Relaxed structures from a DFT study of an O vacancy in amorphous In-Ga-Zn oxide (In:Ga:Zn = 2:1:3)

They can include metastable forms and reference structures, such as a clean host or a free molecule. Learned potentials proposed many of the starting structures, and made any amorphous part.

A periodic cell (Ga12In24O89Zn36, charge +2), relaxed in r2SCAN:
161
Lattice="12.5601 0 0 0 12.5601 0 0 0 12.5601" pbc="T T T"
O 3.125 0.554 0.041
O 12.439 1.347 0.015
In 8.419 2.56 0.294
O 0.911 11.042 0.31
O 5.633 2.193 0.41
O 8.707 4.779 0.441
Zn 10.599 5.058 0.399
In 9.194 9.684 0.352
Zn 2.936 8.324 0.478
Ga 6.05 0.429 0.612
Zn 12.264 7.781 0.945
O 7.799 0.61 0.992
In 3.511 2.527 1.027
O 7.106 9.87 1.033
O 10.292 11.601 1.021
O 10.181 1.703 1.233
O 6.689 6.451 1.279
In 3.041 11.303 1.314
O 1.351 3.155 1.361
O 3.675 4.848 1.45
O 11.887 5.907 1.465
O 1.61 7.476 1.629
In 1.575 5.342 1.662
Zn 12.17 11.163 1.823
O 5.246 11.865 1.836
In 12.185 2.051 2.014
Ga 9.172 0.179 2.126
Zn 7.396 8.085 2.13
Ga 7.738 5.105 2.19
O 9.278 8.698 2.215
Zn 5.007 5.9 2.333
O 12.179 9.234 2.324
O 7.953 3.216 2.395
O 3.344 9.516 2.53
Ga 6.517 10.737 2.659
O 2.64 0.066 2.858
O 4.466 2.354 2.937
O 12.308 0.218 2.96
O 9.036 5.978 3.12
Zn 10.962 5.608 3.153
O 8.092 11.517 3.233
O 11.455 3.597 3.329
In 1.503 8.954 3.339
Zn 4.404 0.454 3.424
Ga 10.702 8.768 3.378
Zn 6.22 3.079 3.461
O 6.33 5.035 3.595
O 6.442 9.138 3.608
Zn 9.504 3.006 3.674
O 9.493 0.999 3.811
O 1.771 4.821 3.752
O 4.254 6.874 3.866
Zn 3.187 3.393 3.97
Zn 4.511 8.841 3.977
O 11.119 7.192 4.279
Zn 10.928 12.266 4.287
O 10.631 10.328 4.395
In 1.366 0.037 4.547
O 0.995 10.572 4.47
O 5.626 12.114 4.528
Zn 2.548 6.304 4.684
Zn 8.751 10.201 4.672
O 1.809 2.185 4.802
In 7.583 0.327 4.934
In 0.344 3.654 4.919
O 6.976 2.368 5.123
In 8.702 6.323 5.131
O 1.604 7.893 5.146
O 9.462 4.204 5.288
O 4.26 3.91 5.494
In 5.22 5.758 5.461
O 8.729 8.456 5.577
Zn 12.412 7.242 5.74
O 4.652 9.165 5.942
Zn 12.336 10.332 5.944
O 12.031 12.344 5.868
O 7.638 11.028 6.062
O 6.878 6.687 6.213
In 6.727 8.933 6.24
Zn 4.693 12.057 6.195
O 2.737 12.558 6.204
Zn 8.453 2.838 6.313
O 0.196 5.346 6.252
Zn 3.037 1.994 6.472
O 11.813 2.709 6.479
Zn 5.708 3.071 6.54
O 8.903 0.933 6.556
O 3.389 6.355 6.577
Zn 10.813 1.019 6.692
O 11.67 8.7 6.831
O 4.888 1.438 6.949
In 10.809 4.512 7.049
O 9.58 6.24 7.137
In 2.993 8.401 7.068
Zn 9.847 8.232 7.197
O 1.572 9.893 7.473
In 1.94 5.26 7.694
Zn 8.376 11.828 7.655
O 2.104 3.112 7.783
O 6.157 4.462 7.823
O 8.969 3.584 8.041
O 4.602 11.618 8.142
In 2.36 11.696 8.081
O 7.111 9.42 8.248
In 7.935 5.503 8.312
Zn 0.261 8.733 8.417
O 10.151 11.321 8.361
O 0.598 0.198 8.509
In 0.245 2.336 8.451
Zn 5.667 0.757 8.57
O 1.362 7.129 8.555
O 10.823 1.447 8.791
O 11.986 4.314 8.825
Zn 5.388 10.054 8.858
O 7.524 0.387 9.042
O 9.436 8.387 9.149
O 3.82 8.807 9.056
Zn 5.065 5.123 9.223
Ga 11.514 12.308 9.165
O 3.172 5.05 9.433
In 8.849 2.058 9.489
O 6.698 6.78 9.61
Zn 3.055 3.021 9.728
Ga 10.085 10.04 9.651
O 11.909 9.732 9.768
O 4.756 1.821 9.935
Ga 7.613 8.508 9.872
O 9.182 5.503 10.118
Ga 10.967 4.963 10.193
O 2.645 11.688 10.218
O 1.328 2.141 10.336
Zn 4.866 7.659 10.307
In 1.473 6.756 10.619
O 6.04 9.214 10.625
Zn 2.942 9.755 10.573
O 11.812 6.506 10.777
Zn 4.192 0.181 10.925
Zn 10.241 7.54 10.874
Zn 7.846 12.168 10.86
O 7.488 2.849 10.967
O 8.862 10.503 10.955
O 11.775 11.94 10.99
Ga 5.59 2.953 11.244
O 5.689 4.86 11.166
O 9.322 0.953 11.261
O 1.413 8.758 11.358
In 1.278 0.217 11.465
Ga 12.529 9.952 11.541
O 11.163 3.791 11.629
In 7.514 5.901 11.611
O 3.566 7.087 11.587
O 8.438 7.853 11.614
O 5.969 12.063 11.559
O 3.589 3.31 11.655
In 0.65 3.35 11.86
O 1.498 5.241 12.041
Zn 3.765 5.213 12.015
Ga 10.773 0.469 12.278
O 11.148 8.902 12.291
Zn 5.745 10.118 12.263
O 3.803 9.977 12.377

A periodic cell (Ga12In24O89Zn36, charge +2), relaxed in HSE06:
161
Lattice="12.5601 0 0 0 12.5601 0 0 0 12.5601" pbc="T T T"
O 12.441 1.337 0.024
O 3.118 0.555 0.064
In 8.439 2.572 0.307
In 9.21 9.694 0.342
O 0.914 11.047 0.311
O 5.618 2.183 0.418
O 8.718 4.785 0.447
Zn 10.615 5.067 0.38
Zn 2.93 8.329 0.488
Ga 6.059 0.432 0.612
O 7.807 0.628 0.984
In 3.513 2.548 1.023
Zn 12.257 7.78 0.958
O 7.13 9.874 0.991
O 10.296 11.613 1.024
O 10.187 1.709 1.229
O 6.701 6.447 1.266
In 3.049 11.301 1.317
O 1.34 3.153 1.355
O 3.656 4.852 1.426
O 11.885 5.903 1.479
O 1.599 7.466 1.629
In 1.57 5.34 1.656
Zn 12.18 11.174 1.824
O 5.269 11.864 1.84
In 12.182 2.055 2.015
Ga 9.171 0.189 2.118
Zn 7.41 8.082 2.103
Ga 7.741 5.105 2.193
O 9.287 8.7 2.193
Zn 5 5.888 2.302
O 12.178 9.24 2.326
O 7.961 3.221 2.394
O 3.317 9.508 2.514
Ga 6.554 10.724 2.602
O 2.651 0.011 2.889
O 4.45 2.361 2.927
O 12.319 0.233 2.96
O 9.025 5.971 3.146
Zn 10.957 5.611 3.162
O 8.085 11.528 3.227
O 11.467 3.585 3.345
In 1.492 8.963 3.336
Zn 4.41 0.457 3.415
Ga 10.699 8.77 3.369
Zn 6.22 3.077 3.467
O 6.312 5.028 3.555
O 6.439 9.146 3.556
Zn 9.508 3.007 3.681
O 1.759 4.815 3.745
O 9.488 0.998 3.798
O 4.235 6.872 3.831
Zn 4.521 8.835 3.944
Zn 3.179 3.388 3.981
O 11.125 7.205 4.269
Zn 10.93 12.28 4.272
O 10.614 10.332 4.378
O 0.973 10.569 4.469
In 1.367 0.022 4.558
O 5.622 12.187 4.576
Zn 2.534 6.306 4.672
Zn 8.739 10.199 4.674
O 1.802 2.182 4.814
In 7.583 0.327 4.93
In 0.35 3.655 4.93
O 6.98 2.369 5.133
In 8.684 6.314 5.145
O 1.601 7.899 5.121
O 9.466 4.206 5.303
In 5.205 5.788 5.407
O 4.269 3.955 5.473
O 8.729 8.447 5.577
Zn 12.42 7.239 5.728
O 4.671 9.137 5.914
Zn 12.264 10.329 5.899
O 12.019 12.344 5.856
O 6.848 6.706 6.134
O 7.646 11.029 6.065
O 2.712 -0.001 6.228
In 6.732 8.921 6.232
Zn 4.678 12.13 6.223
Zn 8.46 2.835 6.325
O 0.199 5.343 6.257
O 8.922 0.93 6.525
Zn 2.986 1.991 6.503
O 11.822 2.722 6.49
Zn 5.686 3.087 6.518
O 3.37 6.378 6.569
Zn 10.833 1.032 6.704
O 11.674 8.695 6.831
O 4.84 1.488 7
In 10.818 4.514 7.047
In 3.03 8.419 7.045
O 9.556 6.22 7.146
Zn 9.851 8.214 7.196
O 1.619 9.87 7.504
Zn 8.408 11.859 7.637
In 1.969 5.278 7.719
O 2.069 3.138 7.793
O 6.228 4.443 7.813
O 9.001 3.557 8.061
In 2.352 11.691 8.094
O 7.084 9.367 8.232
O 4.599 11.632 8.158
In 7.974 5.453 8.357
Zn 0.28 8.733 8.407
O 10.164 11.326 8.372
O 0.6 0.207 8.498
In 0.236 2.347 8.47
Zn 5.666 0.772 8.588
O 1.318 7.079 8.62
O 10.834 1.441 8.8
O 11.955 4.311 8.831
Zn 5.382 10.046 8.839
O 7.538 0.4 9.034
O 3.816 8.807 9.049
O 9.424 8.393 9.147
Zn 5.136 5.11 9.213
Ga 11.528 12.309 9.171
O 3.251 5.02 9.401
In 8.863 2.049 9.507
O 6.697 6.742 9.606
Ga 10.081 10.04 9.65
Zn 3.064 3.023 9.735
Ga 7.592 8.466 9.85
O 11.898 9.711 9.773
O 4.767 1.82 9.964
O 9.181 5.482 10.143
Ga 10.961 4.946 10.208
O 2.634 11.696 10.226
O 1.326 2.14 10.346
Zn 4.838 7.664 10.308
O 6.039 9.197 10.609
Zn 2.931 9.758 10.576
In 1.414 6.777 10.668
Zn 4.184 0.188 10.946
O 11.772 6.479 10.855
Zn 10.224 7.549 10.867
Zn 7.857 12.175 10.855
O 7.503 2.823 10.993
O 8.889 10.519 10.967
O 11.797 11.935 10.991
O 5.714 4.847 11.182
O 9.344 0.946 11.256
Ga 5.602 2.95 11.263
O 1.398 8.772 11.366
In 1.285 0.218 11.487
Ga 12.516 9.965 11.54
O 11.177 3.774 11.635
In 7.513 5.903 11.637
O 3.538 7.092 11.586
O 8.419 7.845 11.596
O 5.976 12.069 11.562
O 3.592 3.307 11.66
In 0.652 3.338 11.867
O 1.485 5.229 12.031
Zn 3.75 5.212 11.979
Zn 5.75 10.124 12.231
Ga 10.781 0.466 12.28
O 11.146 8.91 12.294
O 3.806 9.983 12.38

A periodic cell (Ga12In24O89Zn36, charge +2), relaxed in r2SCAN:
161
Lattice="12.5601 0 0 0 12.5601 0 0 0 12.5601" pbc="T T T"
O 3.103 0.55 0.086
O 12.442 1.364 0.065
In 8.467 2.602 0.341
O 0.884 11.055 0.348
O 5.534 2.225 0.363
Zn 10.636 5.053 0.429
In 9.181 9.697 0.382
O 8.722 4.803 0.487
Zn 2.9 8.335 0.493
Ga 6.012 0.476 0.648
O 7.754 0.693 1.044
Zn 12.238 7.819 0.991
In 3.457 2.54 1.07
O 7.088 9.89 1.052
O 10.257 11.627 1.05
O 10.172 1.718 1.275
O 6.671 6.457 1.282
In 3.009 11.319 1.355
O 1.308 3.202 1.457
O 3.639 4.865 1.472
O 11.847 5.963 1.535
In 1.535 5.388 1.718
O 1.586 7.527 1.681
Zn 12.145 11.194 1.858
O 5.229 11.896 1.87
In 12.168 2.085 2.045
Ga 9.136 0.2 2.155
Ga 7.717 5.126 2.228
Zn 7.38 8.095 2.156
O 9.253 8.719 2.243
Zn 4.97 5.918 2.337
O 7.931 3.244 2.435
O 12.143 9.268 2.369
O 3.322 9.564 2.586
Ga 6.498 10.748 2.67
O 2.609 0.1 2.89
O 12.277 0.247 2.994
O 4.45 2.373 2.957
Zn 10.906 5.641 3.201
O 8.982 6.029 3.171
O 8.059 11.539 3.262
O 11.411 3.63 3.366
Ga 10.668 8.793 3.418
In 1.479 8.988 3.378
Zn 4.371 0.472 3.462
Zn 6.193 3.105 3.51
O 6.289 5.063 3.604
O 6.416 9.154 3.624
Zn 9.48 3.025 3.719
O 9.454 1.02 3.844
O 1.752 4.847 3.799
O 4.213 6.899 3.873
Zn 3.164 3.414 3.994
Zn 4.486 8.866 4.012
O 11.074 7.222 4.33
Zn 10.893 12.283 4.304
O 10.582 10.349 4.438
O 0.958 10.6 4.508
In 1.336 0.064 4.582
O 5.596 12.162 4.578
Zn 2.512 6.336 4.721
Zn 8.704 10.218 4.721
O 1.786 2.213 4.836
In 0.313 3.678 4.941
In 7.554 0.349 4.967
O 6.947 2.396 5.171
In 8.656 6.337 5.189
O 1.573 7.921 5.186
O 9.426 4.23 5.327
O 4.261 3.92 5.512
In 5.179 5.788 5.455
O 8.682 8.47 5.627
Zn 12.381 7.271 5.775
O 11.994 12.364 5.885
O 4.622 9.151 5.979
Zn 12.291 10.357 5.974
O 7.591 11.046 6.109
O 2.725 0.027 6.231
Zn 4.683 12.116 6.248
O 0.16 5.37 6.279
O 6.829 6.681 6.26
In 6.687 8.932 6.289
Zn 8.428 2.86 6.355
Zn 3.012 2.023 6.498
O 11.776 2.725 6.494
O 8.867 0.951 6.595
Zn 5.691 3.109 6.594
O 3.357 6.351 6.606
Zn 10.78 1.028 6.715
O 11.632 8.726 6.868
O 4.855 1.486 7.029
In 10.788 4.536 7.08
In 2.962 8.399 7.114
O 9.537 6.252 7.192
Zn 9.813 8.244 7.24
O 1.556 9.905 7.506
In 1.893 5.272 7.728
Zn 8.341 11.854 7.692
O 2.078 3.13 7.811
O 6.162 4.431 7.941
O 8.971 3.591 8.082
In 2.344 11.708 8.102
O 4.594 11.65 8.189
O 7.071 9.394 8.295
In 7.93 5.491 8.4
Zn 0.232 8.758 8.446
O 10.103 11.326 8.397
O 0.56 0.173 8.47
In 0.211 2.325 8.453
Zn 5.636 0.791 8.634
O 1.357 7.164 8.563
O 10.808 1.422 8.806
O 11.977 4.317 8.838
Zn 5.365 10.072 8.895
O 7.496 0.42 9.096
O 3.803 8.825 9.095
O 9.397 8.391 9.19
Ga 11.509 12.277 9.182
Zn 5.008 5.128 9.261
In 8.878 2.049 9.509
O 3.122 5.06 9.481
O 6.667 6.754 9.717
Ga 10.048 10.043 9.684
Zn 2.997 3.015 9.754
O 11.883 9.783 9.783
Ga 7.58 8.51 9.93
O 4.725 1.893 10.018
Ga 10.994 4.968 10.234
O 9.19 5.507 10.188
O 2.632 11.721 10.242
O 1.243 2.087 10.307
Zn 4.834 7.682 10.362
In 1.442 6.802 10.637
Zn 2.926 9.792 10.601
O 11.797 6.564 10.709
O 6.012 9.233 10.668
Zn 10.194 7.52 10.903
Zn 7.837 12.185 10.906
Zn 4.165 0.206 10.98
O 7.566 2.922 10.994
O 8.833 10.515 10.991
O 11.763 11.96 11.022
Ga 5.72 2.942 11.217
O 5.586 4.801 11.231
O 9.314 0.971 11.309
O 1.395 8.8 11.371
In 1.256 0.233 11.5
O 3.54 7.087 11.623
Ga 12.501 9.978 11.566
O 5.953 12.102 11.595
O 3.131 3.321 11.737
O 11.255 3.819 11.673
In 7.474 5.905 11.679
O 8.41 7.864 11.662
In 0.801 3.375 11.885
Zn 3.667 5.186 12.029
O 1.38 5.375 12.127
Ga 10.78 0.493 12.313
O 11.129 8.918 12.313
Zn 5.716 10.149 12.298
O 3.777 9.991 12.415

A periodic cell (Ga12In24O89Zn36, charge +2), relaxed in HSE06:
161
Lattice="12.5601 0 0 0 12.5601 0 0 0 12.5601" pbc="T T T"
O 3.093 0.552 0.108
O 12.443 1.351 0.074
O 0.887 11.06 0.347
O 5.518 2.215 0.365
In 8.486 2.615 0.353
Zn 10.65 5.06 0.415
In 9.195 9.707 0.373
O 8.728 4.807 0.489
Zn 2.897 8.339 0.507
Ga 6.021 0.48 0.648
O 7.76 0.711 1.034
Zn 12.233 7.818 1.003
O 7.109 9.899 1.015
In 3.461 2.562 1.063
O 10.259 11.638 1.054
O 10.179 1.725 1.271
O 6.683 6.454 1.272
O 3.623 4.867 1.447
In 3.013 11.317 1.358
O 1.298 3.2 1.452
O 11.844 5.959 1.545
In 1.532 5.383 1.711
O 1.578 7.516 1.685
Zn 12.154 11.204 1.855
O 5.248 11.898 1.872
In 12.166 2.088 2.045
Ga 9.132 0.212 2.146
Zn 7.389 8.098 2.129
Ga 7.72 5.127 2.231
O 9.26 8.722 2.224
Zn 4.964 5.904 2.31
O 7.938 3.251 2.433
O 12.144 9.275 2.371
O 3.296 9.555 2.571
Ga 6.528 10.741 2.62
O 2.618 0.043 2.923
O 4.436 2.378 2.945
O 12.287 0.26 2.993
Zn 10.905 5.645 3.209
O 8.975 6.018 3.195
O 8.051 11.552 3.255
O 11.425 3.619 3.381
Ga 10.666 8.795 3.407
In 1.468 8.995 3.377
Zn 4.376 0.475 3.452
Zn 6.192 3.105 3.518
O 6.276 5.057 3.569
O 6.412 9.164 3.576
Zn 9.485 3.027 3.722
O 9.447 1.02 3.83
O 1.742 4.842 3.792
O 4.198 6.896 3.842
Zn 3.155 3.406 4.004
Zn 4.495 8.86 3.983
O 11.084 7.236 4.319
Zn 10.893 12.299 4.288
O 10.563 10.353 4.42
O 0.937 10.594 4.512
In 1.335 0.046 4.593
O 5.592 12.229 4.622
Zn 2.501 6.338 4.709
Zn 8.688 10.213 4.715
O 1.778 2.207 4.846
In 7.555 0.35 4.964
In 0.32 3.679 4.953
O 6.95 2.395 5.181
In 8.64 6.327 5.2
O 1.572 7.926 5.164
O 9.431 4.231 5.341
In 5.165 5.813 5.407
O 4.27 3.96 5.489
O 8.683 8.46 5.625
Zn 12.391 7.268 5.764
Zn 12.21 10.353 5.923
O 11.979 12.365 5.871
O 4.642 9.126 5.955
O 7.6 11.046 6.109
O 6.801 6.702 6.18
O 2.7 0.026 6.255
O 0.164 5.366 6.285
In 6.694 8.92 6.283
Zn 4.666 12.177 6.273
Zn 8.435 2.856 6.364
Zn 2.962 2.018 6.527
O 11.786 2.737 6.506
O 8.885 0.948 6.566
Zn 5.668 3.12 6.574
O 3.342 6.373 6.601
Zn 10.799 1.042 6.724
O 11.637 8.721 6.868
O 4.809 1.53 7.075
In 10.796 4.537 7.079
In 2.999 8.412 7.099
O 9.516 6.232 7.199
Zn 9.817 8.226 7.237
O 1.61 9.882 7.545
Zn 8.37 11.88 7.674
O 2.043 3.155 7.819
In 1.923 5.289 7.753
O 6.225 4.42 7.923
O 8.999 3.563 8.099
In 2.336 11.705 8.116
O 4.592 11.663 8.204
O 7.044 9.346 8.28
In 7.97 5.442 8.442
Zn 0.252 8.763 8.434
O 10.116 11.331 8.407
O 0.561 0.182 8.462
In 0.202 2.339 8.474
Zn 5.633 0.804 8.649
O 1.323 7.121 8.625
O 10.817 1.417 8.813
O 11.945 4.315 8.845
Zn 5.36 10.065 8.878
O 7.508 0.433 9.087
O 3.801 8.825 9.093
O 9.385 8.399 9.187
Ga 11.521 12.28 9.187
Zn 5.079 5.119 9.254
In 8.894 2.038 9.524
O 3.199 5.029 9.452
O 6.67 6.719 9.717
Ga 10.046 10.043 9.684
Zn 3.005 3.018 9.759
O 11.872 9.759 9.789
Ga 7.562 8.471 9.908
O 4.736 1.896 10.045
O 9.188 5.487 10.21
O 1.236 2.084 10.315
Ga 10.989 4.95 10.251
O 2.623 11.731 10.251
Zn 4.808 7.692 10.37
Zn 2.915 9.797 10.607
In 1.385 6.824 10.683
O 6.015 9.219 10.655
O 11.761 6.537 10.792
Zn 10.179 7.53 10.895
Zn 7.847 12.191 10.9
Zn 4.155 0.219 11.003
O 7.584 2.893 11.017
O 8.859 10.53 11.002
O 11.781 11.953 11.02
Ga 5.743 2.936 11.232
O 5.612 4.788 11.246
O 9.335 0.964 11.304
O 1.381 8.814 11.382
In 1.26 0.235 11.517
O 3.516 7.09 11.625
O 8.395 7.858 11.645
Ga 12.489 9.991 11.566
O 5.958 12.11 11.597
O 3.107 3.315 11.741
O 11.267 3.803 11.68
In 7.474 5.91 11.699
In 0.803 3.366 11.892
Zn 3.655 5.181 11.993
O 1.373 5.363 12.12
Ga 10.788 0.489 12.315
O 11.128 8.929 12.319
Zn 5.72 10.158 12.269
O 3.781 9.997 12.419

A periodic cell (Ga12In24O89Zn36, charge +2), relaxed in r2SCAN:
161
Lattice="12.5601 0 0 0 12.5601 0 0 0 12.5601" pbc="T T T"
O 12.502 1.42 0.028
O 3.113 0.556 0.09
O 0.922 11.098 0.283
In 8.481 2.644 0.439
Zn 10.706 5.036 0.434
Zn 2.897 8.319 0.422
In 9.192 9.73 0.364
O 5.604 2.261 0.459
O 8.781 4.831 0.549
Ga 6.062 0.493 0.683
Zn 12.257 7.835 0.99
O 10.275 11.659 1.011
O 7.792 0.732 1.091
In 3.502 2.538 1.083
O 7.099 9.896 1.096
O 10.227 1.749 1.267
In 3.031 11.306 1.335
O 1.361 3.234 1.445
O 6.715 6.445 1.354
O 3.692 4.905 1.511
O 11.896 5.974 1.528
In 1.557 5.402 1.742
O 1.624 7.545 1.667
Zn 12.177 11.262 1.778
O 5.234 11.907 1.86
In 12.221 2.151 2.056
Ga 9.177 0.207 2.159
Zn 7.419 8.126 2.167
O 9.293 8.76 2.225
Ga 7.801 5.15 2.295
O 12.21 9.362 2.29
Zn 5.033 5.905 2.442
O 7.928 3.273 2.53
O 3.339 9.585 2.617
Ga 6.479 10.78 2.723
O 2.627 0.067 2.865
O 12.275 0.272 2.952
O 4.473 2.376 2.987
Zn 10.999 5.673 3.247
O 9.07 6.069 3.231
Ga 10.743 8.86 3.345
O 8.084 11.541 3.259
O 11.441 3.661 3.432
In 1.485 8.995 3.382
Zn 4.373 0.481 3.476
Zn 6.179 3.168 3.674
O 6.446 9.161 3.656
O 9.434 1.049 3.849
Zn 9.537 3.05 3.783
O 1.738 4.864 3.842
O 6.411 5.131 3.768
Zn 3.117 3.415 3.941
O 4.254 6.895 3.957
Zn 4.52 8.838 3.983
O 11.343 7.341 4.16
Zn 10.896 12.339 4.277
O 10.6 10.391 4.402
In 1.335 0.029 4.524
O 5.599 12.058 4.521
O 0.956 10.579 4.557
O 1.735 2.146 4.666
Zn 2.521 6.348 4.735
Zn 8.72 10.165 4.655
In 7.535 0.313 4.968
In 0.363 3.664 5.112
In 8.449 6.285 5.192
O 1.646 7.965 5.223
O 6.688 2.267 5.373
O 4.255 3.901 5.434
O 9.203 4.199 5.368
In 5.149 5.756 5.603
O 8.716 8.432 5.581
Zn 12.402 7.348 5.761
Zn 12.172 10.398 5.926
O 11.972 12.397 5.872
O 4.613 9.393 5.969
Zn 4.564 11.443 6.039
O 7.625 11.013 6.079
O 2.853 12.555 6.112
O 12.545 5.467 6.258
O 6.717 6.844 6.296
In 6.735 8.995 6.306
Zn 2.85 2.006 6.406
O 11.553 2.74 6.434
Zn 8.257 2.832 6.425
O 8.793 0.937 6.599
Zn 10.697 1.014 6.7
Zn 5.428 3.03 6.738
O 3.341 6.381 6.655
O 11.628 8.772 6.879
In 10.662 4.552 7.045
In 2.969 8.436 7.114
O 1.599 3.314 7.172
O 9.413 6.249 7.181
Zn 9.816 8.203 7.212
O 1.639 9.967 7.579
In 1.774 5.32 7.705
Zn 8.287 11.832 7.714
O 4.191 2.037 7.806
O 6.075 4.577 7.819
O 4.675 11.683 8.049
O 8.854 3.589 8.132
In 2.401 11.82 8.057
O 7.138 9.501 8.317
O 0.582 0.234 8.418
In 0.149 2.391 8.395
Zn 0.269 8.83 8.426
O 10.107 11.363 8.374
In 7.883 5.506 8.471
Zn 5.527 0.825 8.612
O 1.365 7.202 8.587
O 10.796 1.443 8.804
O 11.895 4.355 8.795
Zn 5.407 10.143 8.921
O 7.431 0.454 9.075
O 3.88 8.847 9.059
Ga 11.533 12.309 9.149
Zn 4.914 5.047 9.239
O 9.435 8.39 9.185
O 3.041 4.821 9.354
In 8.864 2.049 9.549
Ga 10.073 10.056 9.635
Zn 3.208 2.834 9.697
O 6.72 6.825 9.757
O 11.908 9.838 9.768
Ga 7.631 8.584 9.966
O 4.892 1.793 10.238
O 1.351 2.15 10.171
Ga 10.991 4.978 10.242
O 9.194 5.529 10.228
O 2.705 11.755 10.199
Zn 4.901 7.683 10.319
Zn 2.952 9.803 10.545
In 1.417 6.821 10.649
O 11.806 6.565 10.738
O 6.029 9.277 10.672
Zn 10.217 7.55 10.917
O 8.816 10.483 10.934
Zn 7.834 12.174 10.871
O 11.803 12.025 10.987
Zn 4.232 0.141 11.066
O 7.646 2.999 11.084
O 5.601 4.82 11.19
O 9.309 0.933 11.299
Ga 5.804 2.969 11.316
O 1.421 8.825 11.344
In 1.297 0.273 11.445
O 3.559 7.071 11.533
Ga 12.525 10.008 11.549
O 3.18 3.315 11.747
O 11.332 3.826 11.658
In 7.518 5.922 11.713
O 8.437 7.891 11.699
O 6.017 12.066 11.663
In 0.902 3.392 11.828
Zn 3.686 5.191 12.057
O 1.447 5.394 12.133
Ga 10.817 0.556 12.287
O 11.154 8.947 12.293
Zn 5.735 10.128 12.341
O 3.789 9.979 12.393

A periodic cell (Ga12In24O89Zn36, charge +2), relaxed in HSE06:
161
Lattice="12.5601 0 0 0 12.5601 0 0 0 12.5601" pbc="T T T"
O 12.493 1.405 0.034
O 3.101 0.554 0.113
O 0.915 11.091 0.297
In 8.493 2.65 0.442
Zn 10.693 5.037 0.434
Zn 2.889 8.32 0.435
In 9.205 9.73 0.36
O 5.58 2.247 0.455
O 8.766 4.828 0.546
Ga 6.062 0.494 0.691
Zn 12.252 7.831 1.005
O 10.276 11.666 1.028
O 7.797 0.737 1.071
In 3.493 2.558 1.075
O 7.118 9.896 1.06
O 10.225 1.752 1.261
O 6.714 6.452 1.316
In 3.033 11.307 1.342
O 1.337 3.228 1.438
O 3.655 4.899 1.474
O 11.879 5.969 1.541
In 1.543 5.393 1.725
O 1.611 7.531 1.673
Zn 12.175 11.251 1.797
O 5.257 11.906 1.882
In 12.21 2.144 2.053
Zn 7.428 8.117 2.147
Ga 9.169 0.222 2.157
O 9.292 8.76 2.212
Ga 7.767 5.142 2.291
O 12.196 9.339 2.321
Zn 5 5.909 2.373
O 7.941 3.268 2.518
O 3.312 9.579 2.597
Ga 6.526 10.762 2.662
O 2.628 0.019 2.898
O 12.287 0.281 2.955
O 4.442 2.375 2.968
Zn 10.969 5.668 3.246
O 9.026 6.06 3.234
O 8.067 11.566 3.268
O 11.45 3.648 3.434
Ga 10.718 8.85 3.359
In 1.48 9.008 3.38
Zn 4.365 0.481 3.48
Zn 6.167 3.146 3.646
O 6.438 9.176 3.62
O 6.335 5.097 3.656
O 9.436 1.048 3.841
Zn 9.537 3.054 3.781
O 1.731 4.859 3.826
O 4.228 6.916 3.895
Zn 3.111 3.407 3.962
Zn 4.52 8.857 3.961
O 11.238 7.321 4.215
Zn 10.903 12.35 4.27
O 10.586 10.396 4.388
In 1.333 0.024 4.544
O 0.938 10.583 4.549
O 5.578 12.152 4.602
O 1.739 2.144 4.709
Zn 2.51 6.356 4.707
Zn 8.72 10.207 4.692
In 7.518 0.334 4.977
In 0.369 3.668 5.106
In 8.522 6.327 5.209
O 1.626 7.964 5.193
O 6.73 2.308 5.352
O 4.267 3.951 5.417
O 9.248 4.23 5.374
In 5.152 5.791 5.489
O 8.723 8.462 5.608
Zn 12.4 7.334 5.751
Zn 12.146 10.393 5.907
O 11.963 12.396 5.868
O 4.614 9.401 5.958
O 7.616 11.03 6.101
Zn 4.553 11.469 6.077
O 6.715 6.856 6.151
O 2.811 12.537 6.156
O 0.014 5.453 6.262
In 6.729 8.99 6.281
O 11.586 2.756 6.447
Zn 8.288 2.857 6.419
Zn 2.844 1.98 6.452
O 8.814 0.951 6.57
O 3.355 6.413 6.621
Zn 10.723 1.038 6.707
Zn 5.448 3.087 6.707
O 11.637 8.764 6.879
In 10.694 4.562 7.05
In 2.991 8.442 7.106
O 1.625 3.316 7.23
O 9.42 6.249 7.204
Zn 9.821 8.217 7.236
O 1.663 9.938 7.603
In 1.854 5.32 7.705
Zn 8.334 11.885 7.698
O 4.264 2.034 7.755
O 6.164 4.576 7.82
O 8.899 3.571 8.141
O 4.654 11.677 8.086
In 2.379 11.798 8.085
O 7.088 9.399 8.29
O 0.58 0.239 8.416
In 0.154 2.402 8.413
Zn 0.276 8.812 8.424
O 10.12 11.365 8.396
In 7.936 5.463 8.51
Zn 5.534 0.821 8.613
O 1.359 7.158 8.613
O 10.808 1.443 8.805
O 11.87 4.343 8.809
Zn 5.4 10.114 8.901
O 7.45 0.463 9.074
O 3.866 8.839 9.067
Zn 5.005 5.044 9.238
O 9.419 8.413 9.196
Ga 11.541 12.32 9.159
O 3.132 4.815 9.328
In 8.882 2.042 9.554
Zn 3.201 2.851 9.713
Ga 10.071 10.069 9.663
O 6.71 6.777 9.767
O 11.897 9.8 9.783
Ga 7.607 8.529 9.939
O 4.878 1.8 10.234
O 1.338 2.146 10.186
O 2.683 11.758 10.219
Ga 10.992 4.971 10.256
O 9.195 5.514 10.253
Zn 4.879 7.694 10.337
Zn 2.942 9.805 10.559
In 1.384 6.835 10.669
O 6.039 9.264 10.661
O 11.786 6.559 10.765
Zn 10.209 7.561 10.913
Zn 7.841 12.19 10.881
O 8.848 10.515 10.968
O 11.819 12.009 10.989
Zn 4.216 0.158 11.081
O 7.651 2.95 11.094
O 5.622 4.795 11.209
O 9.339 0.929 11.286
Ga 5.815 2.949 11.319
O 1.412 8.827 11.355
In 1.294 0.269 11.472
O 3.54 7.072 11.543
Ga 12.519 10.009 11.554
O 3.15 3.305 11.748
O 11.337 3.827 11.67
In 7.508 5.934 11.736
O 8.427 7.889 11.682
O 6.01 12.08 11.668
In 0.89 3.382 11.835
Zn 3.668 5.181 12.018
O 1.427 5.384 12.114
Ga 10.818 0.54 12.293
O 11.155 8.95 12.308
Zn 5.739 10.141 12.31
O 3.791 9.985 12.404
